Relaxed structures from a DFT study of an ordered monolayer of the carboxylic acid C3H6O2 (R-COOH → RCOO* + ½ H2, R = ethyl) on bare Ru(0001)

They can include metastable forms, forms that only their symmetry keeps from distorting, and reference structures, such as a clean host or a free molecule. Many lattices were held, and may come from another functional. Learned potentials proposed many of the starting structures, and made any amorphous part.

A slab (3 C, 5 H, 2 O and 12 Ru atoms), relaxed in rev-vdW-DF2 with the first 6 atoms held:
22
Lattice="-4.0455 -2.3357 0 0 -4.6713 0 0 0 30" pbc="T T F"
Ru -2.697 -3.114 1
Ru 0 -3.114 1
Ru -1.349 -0.779 1
Ru -1.349 -3.893 3.126
Ru -2.697 -1.557 3.126
Ru 0 -1.557 3.126
Ru -4.042 -5.452 5.28
Ru -2.693 -3.114 5.275
Ru -1.346 -0.782 5.275
Ru -2.696 -1.556 7.3
Ru -1.339 -3.886 7.351
Ru 0 -1.567 7.35
O -1.181 -3.738 9.441
O -0.046 -1.774 9.44
C -0.546 -2.794 10.025
H -2.18 -5.477 11.178
H -3.064 -2.357 11.184
C -0.273 -2.95 11.501
C -2.995 -6.039 11.663
H -1.097 -3.511 11.965
H -0.211 -1.954 11.964
H -2.751 -6.174 12.728

A slab (3 C, 5 H, 2 O and 12 Ru atoms), relaxed in rev-vdW-DF2 with the first 6 atoms held:
22
Lattice="-4.0455 -2.3357 0 0 -4.6713 0 0 0 30" pbc="T T F"
Ru -2.697 -3.114 1
Ru 0 -3.114 1
Ru -1.349 -0.779 1
Ru -1.349 -3.893 3.126
Ru -2.697 -1.557 3.126
Ru 0 -1.557 3.126
Ru -4.044 -5.45 5.274
Ru -2.695 -3.116 5.28
Ru -1.344 -0.782 5.274
Ru -4.038 -3.891 7.301
Ru -2.69 -1.565 7.349
Ru -1.352 -3.887 7.351
O -1.445 -3.702 9.442
O -2.583 -1.741 9.439
C -1.989 -2.705 10.028
C -1.936 -2.677 11.542
H -1.102 -0.688 11.705
H -2.861 -5.417 11.861
H -2.81 -3.244 11.907
H -1.047 -3.244 11.853
C -1.934 -1.273 12.122
H -1.836 -1.3 13.219

A slab (3 C, 5 H, 2 O and 12 Ru atoms), relaxed in rev-vdW-DF2 with the first 6 atoms held:
22
Lattice="-4.0455 -2.3357 0 0 -4.6713 0 0 0 30" pbc="T T F"
Ru -2.697 -3.114 1
Ru 0 -3.114 1
Ru -1.349 -0.779 1
Ru -1.349 -3.893 3.126
Ru -2.697 -1.557 3.126
Ru 0 -1.557 3.126
Ru -4.041 -5.453 5.28
Ru -2.692 -3.115 5.274
Ru -1.346 -0.781 5.274
Ru -2.7 -6.225 7.3
Ru -0.002 -1.568 7.35
Ru -1.341 -3.883 7.35
O -1.269 -3.691 9.44
O -0.136 -1.726 9.438
C -0.785 -2.658 10.019
C -1.079 -2.502 11.494
H -2.041 -1.957 11.533
H -3.887 -3.096 11.835
H -1.273 -3.498 11.913
H -3.114 -4.628 12.288
C -0.023 -1.745 12.284
H -0.341 -1.607 13.329

A slab (6 C, 10 H, 4 O and 28 Ru atoms), relaxed in rev-vdW-DF2 with the first 14 atoms held:
48
Lattice="-9.4395 2.3357 0 0 -4.6713 0 0 0 30" pbc="T T F"
Ru -5.394 -3.114 1
Ru -2.697 -3.114 1
Ru 0 -3.114 1
Ru -6.742 -0.779 1
Ru -4.045 -0.779 1
Ru -1.349 -0.779 1
Ru -8.091 1.557 1
Ru -1.349 -3.893 3.126
Ru -8.091 -1.557 3.126
Ru -5.394 -1.557 3.126
Ru -2.697 -1.557 3.126
Ru 0 -1.557 3.126
Ru -6.742 0.779 3.126
Ru -4.045 0.779 3.126
Ru -5.395 -3.118 5.268
Ru -2.692 -3.116 5.266
Ru 0 -3.118 5.289
Ru -6.743 -0.777 5.27
Ru -4.043 -0.788 5.257
Ru -1.345 -0.778 5.272
Ru -8.088 1.552 5.288
Ru -5.341 -1.568 7.301
Ru -2.745 -1.567 7.303
Ru -4.042 0.773 7.311
Ru -1.374 -3.909 7.356
Ru -8.054 -1.547 7.355
Ru -0.033 -1.544 7.357
Ru -6.714 0.761 7.355
O -1.421 -4.136 9.435
O -7.814 -1.436 9.433
O -0.255 -1.409 9.433
O -6.644 0.507 9.436
C -7.107 -0.539 10.007
C -0.905 -0.48 10.017
H -5.328 -2.429 10.805
H -4.538 -0.831 10.885
C -5.274 -1.488 11.375
C -6.653 -0.803 11.424
C -1.183 -0.626 11.497
H -2.167 -1.132 11.558
H -0.015 -2.423 11.804
H -1.327 -4.292 11.92
H -7.388 -1.449 11.925
H -6.586 0.152 11.966
H -8.596 1.407 12.226
C -0.135 -1.43 12.256
H -4.92 -1.711 12.393
H -0.427 -1.553 13.311

A slab (6 C, 10 H, 4 O and 28 Ru atoms), relaxed in rev-vdW-DF2 with the first 14 atoms held:
48
Lattice="-5.394 -4.6713 0 1.3485 -7.007 0 0 0 30" pbc="T T F"
Ru -4.045 -10.121 1
Ru -2.697 -7.786 1
Ru 0 -7.786 1
Ru -4.045 -5.45 1
Ru -1.348 -5.45 1
Ru -2.697 -3.114 1
Ru 0 -3.114 1
Ru -4.045 -8.564 3.126
Ru -1.348 -8.564 3.126
Ru -2.697 -6.228 3.126
Ru 0 -6.228 3.126
Ru -4.045 -3.893 3.126
Ru -1.348 -3.893 3.126
Ru 0 -1.557 3.126
Ru -4.042 -10.113 5.274
Ru -2.688 -7.792 5.275
Ru -0.001 -7.78 5.274
Ru -1.348 -5.458 5.279
Ru -4.047 -5.446 5.276
Ru -2.697 -3.117 5.273
Ru 0.005 -3.118 5.272
Ru -4.072 -8.544 7.316
Ru -4.04 -3.895 7.347
Ru -1.306 -3.875 7.307
Ru -0.006 -1.602 7.297
Ru -1.326 -8.567 7.364
Ru -2.74 -6.22 7.357
Ru 0 -6.222 7.36
O -1.173 -8.414 9.448
O -0.065 -6.434 9.429
O -3.945 -4.041 9.423
O -2.928 -6.064 9.457
C -0.639 -7.406 10.026
C -3.464 -5.053 10.031
C -0.656 -7.384 11.539
C -3.58 -5.07 11.539
H -2.449 -9.924 11.737
H 0.836 -5.827 11.842
H -4.632 -5.313 11.768
H -0.817 -5.231 11.799
H -1.679 -7.646 11.852
H -2.974 -5.896 11.931
H -1.375 -1.219 11.882
H -2.144 -3.495 11.986
C -0.191 -6.064 12.145
C -3.203 -3.731 12.174
H -0.238 -6.104 13.245
H -3.364 -3.756 13.262

A slab (6 C, 10 H, 4 O and 28 Ru atoms), relaxed in rev-vdW-DF2 with the first 14 atoms held:
48
Lattice="-9.4395 2.3357 0 0 -4.6713 0 0 0 30" pbc="T T F"
Ru -5.394 -3.114 1
Ru -2.697 -3.114 1
Ru 0 -3.114 1
Ru -6.742 -0.779 1
Ru -4.045 -0.779 1
Ru -1.349 -0.779 1
Ru -8.091 1.557 1
Ru -1.349 -3.893 3.126
Ru -8.091 -1.557 3.126
Ru -5.394 -1.557 3.126
Ru -2.697 -1.557 3.126
Ru 0 -1.557 3.126
Ru -6.742 0.779 3.126
Ru -4.045 0.779 3.126
Ru -5.395 -3.12 5.277
Ru -2.693 -3.115 5.268
Ru -9.437 -0.789 5.273
Ru -6.741 -0.78 5.279
Ru -4.045 -0.786 5.275
Ru -1.35 -0.786 5.268
Ru -8.088 1.554 5.279
Ru -1.374 -3.894 7.302
Ru -2.665 -1.572 7.305
Ru -6.744 0.769 7.308
Ru -8.096 -1.572 7.356
Ru -5.38 -1.559 7.356
Ru -0.012 -1.56 7.366
Ru -4.034 0.755 7.363
O -8.162 -1.769 9.443
O -5.206 -1.429 9.448
O -4.02 0.507 9.459
O -9.324 0.953 9.455
C -4.521 -0.522 10.033
C -8.685 1.897 10.034
H -2.828 -2.397 11.027
H -2.033 -0.806 11.086
H -6.283 -3.101 11.224
H -7.159 0.017 11.226
C -4.174 -0.735 11.487
C -8.435 1.757 11.516
C -2.804 -1.432 11.559
C -7.103 1.01 11.701
H -8.391 -1.913 11.972
H -4.953 -1.352 11.959
H -4.134 0.241 11.995
H -9.262 1.189 11.969
H -2.516 -1.611 12.607
H -6.873 0.879 12.77

A slab (3 C, 5 H, 2 O and 16 Ru atoms), relaxed in rev-vdW-DF2 with the first 8 atoms held:
26
Lattice="-5.394 0 0 0 -4.6713 0 0 0 30" pbc="T T F"
Ru -2.697 -3.114 1
Ru 0 -3.114 1
Ru -4.045 -0.779 1
Ru -1.349 -0.779 1
Ru -4.045 -3.893 3.126
Ru -1.349 -3.893 3.126
Ru -2.697 -1.557 3.126
Ru 0 -1.557 3.126
Ru -2.695 -3.126 5.265
Ru -0.001 -3.126 5.271
Ru -4.048 -0.795 5.27
Ru -1.346 -0.781 5.264
Ru -1.375 -3.907 7.309
Ru -2.661 -1.562 7.301
Ru -4.038 -3.898 7.361
Ru -0.006 -1.587 7.363
O -4.084 -3.679 9.452
O -5.298 -1.761 9.453
C -4.628 -2.68 10.038
H -2.908 -0.945 11.245
H -2.209 -2.581 11.32
C -4.383 -2.535 11.52
C -2.987 -1.925 11.741
H -5.163 -1.887 11.946
H -4.447 -3.53 11.99
H -2.792 -1.795 12.816

A slab (3 C, 5 H, 2 O and 16 Ru atoms), relaxed in rev-vdW-DF2 with the first 8 atoms held:
26
Lattice="2.697 4.6713 0 -2.697 4.6713 0 0 0 30" pbc="T T F"
Ru 0 1.557 1
Ru -1.348 3.893 1
Ru 1.348 3.893 1
Ru 0 6.228 1
Ru 0 3.114 3.126
Ru -1.349 5.45 3.126
Ru 1.348 5.45 3.126
Ru 0 7.786 3.126
Ru 0.004 1.554 5.282
Ru -1.343 3.889 5.264
Ru 1.349 3.891 5.278
Ru 0.007 6.224 5.265
Ru -1.328 5.441 7.298
Ru -0.007 7.786 7.302
Ru -0.001 3.099 7.363
Ru 1.367 5.452 7.364
O -0.056 2.896 9.456
O 1.595 5.552 9.454
C -0.499 1.846 10.038
H -1.053 5.255 11.164
H -0.823 7.01 11.353
C -0.207 1.708 11.514
C -1.397 6.144 11.718
H 1.898 5.543 11.912
H -0.516 2.636 12.023
H -1.173 5.998 12.786

A slab (3 C, 5 H, 2 O and 16 Ru atoms), relaxed in rev-vdW-DF2 with the first 8 atoms held:
26
Lattice="-5.394 0 0 0 -4.6713 0 0 0 30" pbc="T T F"
Ru -2.697 -3.114 1
Ru 0 -3.114 1
Ru -4.045 -0.779 1
Ru -1.349 -0.779 1
Ru -4.045 -3.893 3.126
Ru -1.349 -3.893 3.126
Ru -2.697 -1.557 3.126
Ru 0 -1.557 3.126
Ru -5.393 -3.125 5.269
Ru -2.696 -3.125 5.265
Ru -4.047 -0.794 5.271
Ru -1.346 -0.781 5.265
Ru -1.38 -3.908 7.304
Ru -2.667 -1.563 7.304
Ru -4.039 -3.899 7.366
Ru -0.006 -1.587 7.357
O -5.385 -1.808 9.443
O -4.187 -3.733 9.461
C -4.844 -2.802 10.038
H -1.759 -3.375 11.444
C -5.028 -2.883 11.538
H -1.42 -1.64 11.636
H -4.67 -3.868 11.871
C -1.095 -2.647 11.938
H -4.377 -2.118 11.997
H -1.219 -2.748 13.027
